Relaxed crystal structures

Cs2Fe2ZrMo6O24 (P-1), relaxed in r2SCAN+U:
{"group": "P-1", "cell": {"a": 8.566, "b": 8.538, "c": 8.712, "alpha": 99.03, "beta": 99.22, "gamma": 99.41}, "sites": [["Cs", "2i", 0.1756, 0.6728, 0.6812], ["Fe", "1a", 0, 0, 0], ["Fe", "1e", 0.5, 0.5, 0], ["Zr", "1f", 0.5, 0, 0.5], ["Mo", "2i", 0.2042, 0.7209, 0.1648], ["Mo", "2i", 0.2216, 0.1854, 0.7151], ["Mo", "2i", 0.318, 0.2938, 0.2674], ["O", "2i", 0.0265, 0.6044, 0.1805], ["O", "2i", 0.1085, 0.0922, 0.8407], ["O", "2i", 0.1012, 0.2085, 0.5461], ["O", "2i", 0.1248, 0.1803, 0.1727], ["O", "2i", 0.1648, 0.8631, 0.0413], ["O", "2i", 0.294, 0.4734, 0.3712], ["O", "2i", 0.3065, 0.8337, 0.3578], ["O", "2i", 0.3259, 0.6047, 0.0681], ["O", "2i", 0.3419, 0.3771, 0.8076], ["O", "2i", 0.3532, 0.0475, 0.6639], ["O", "2i", 0.4274, 0.1849, 0.3956], ["O", "2i", 0.4379, 0.3282, 0.1229]]}
